Relaxed crystal structures

Sc2PtAl (Fm-3m), relaxed in r2SCAN:
{"group": "Fm-3m", "cell": {"a": 6.669}, "sites": [["Sc", "8c", 0.25, 0.25, 0.25], ["Pt", "4a", 0, 0, 0], ["Al", "4b", 0.5, 0.5, 0.5]]}

HfPtAl (F-43m), relaxed in r2SCAN:
{"group": "F-43m", "cell": {"a": 6.191}, "sites": [["Hf", "4a", 0, 0, 0], ["Al", "4b", 0.5, 0.5, 0.5], ["Pt", "4c", 0.25, 0.25, 0.25]]}

LaPtAl (P-6m2), relaxed in r2SCAN:
{"group": "P-6m2", "cell": {"a": 4.416, "c": 4.154}, "sites": [["La", "1a", 0, 0, 0], ["Pt", "1d", "1/3", "2/3", 0.5], ["Al", "1f", "2/3", "1/3", 0.5]]}

SrPtAl (P-6m2), relaxed in r2SCAN:
{"group": "P-6m2", "cell": {"a": 4.261, "c": 4.76}, "sites": [["Sr", "1a", 0, 0, 0], ["Pt", "1d", "1/3", "2/3", 0.5], ["Al", "1f", "2/3", "1/3", 0.5]]}

ScPtAl (I4mm), relaxed in r2SCAN:
{"group": "I4mm", "cell": {"a": 3.144, "c": 10.478}, "sites": [["Pt", "2a", 0, 0, 0], ["Sc", "2a", 0, 0, 0.3282], ["Al", "2a", 0, 0, 0.6293]]}

YPtAl (P-6m2), relaxed in r2SCAN:
{"group": "P-6m2", "cell": {"a": 4.358, "c": 3.756}, "sites": [["Y", "1a", 0, 0, 0], ["Pt", "1d", "1/3", "2/3", 0.5], ["Al", "1f", "2/3", "1/3", 0.5]]}

Sc2PtAl (P4/mmm), relaxed in r2SCAN:
{"group": "P4/mmm", "cell": {"a": 3.387, "c": 6.42}, "sites": [["Pt", "1a", 0, 0, 0], ["Al", "1b", 0, 0, 0.5], ["Sc", "2h", 0.5, 0.5, 0.2387]]}

Y2PtAl (Amm2), relaxed in r2SCAN:
{"group": "Amm2", "cell": {"a": 4.346, "b": 3.92, "c": 11.007}, "sites": [["Y", "2a", 0, 0, 0.145], ["Y", "2b", 0.5, 0, 0.856], ["Pt", "2a", 0, 0, 0.4288], ["Al", "2b", 0.5, 0, 0.5677]]}

Hf2PtAl (Amm2), relaxed in r2SCAN:
{"group": "Amm2", "cell": {"a": 4.211, "b": 3.403, "c": 10.477}, "sites": [["Hf", "2a", 0, 0, 0.15], ["Hf", "2b", 0.5, 0, 0.8407], ["Pt", "2a", 0, 0, 0.4184], ["Al", "2b", 0.5, 0, 0.5691]]}

ScPtAl2 (P4/mmm), relaxed in r2SCAN:
{"group": "P4/mmm", "cell": {"a": 3.065, "c": 7.171}, "sites": [["Pt", "1a", 0, 0, 0], ["Sc", "1b", 0, 0, 0.5], ["Al", "2h", 0.5, 0.5, 0.2092]]}

CePtAl (Imm2), relaxed in r2SCAN:
{"group": "Imm2", "cell": {"a": 4.379, "b": 7.546, "c": 7.665}, "sites": [["Ce", "2a", 0, 0, 0], ["Ce", "2b", 0, 0.5, 0.0921], ["Pt", "4d", 0, 0.2167, 0.3869], ["Al", "4d", 0, 0.3115, 0.7153]]}
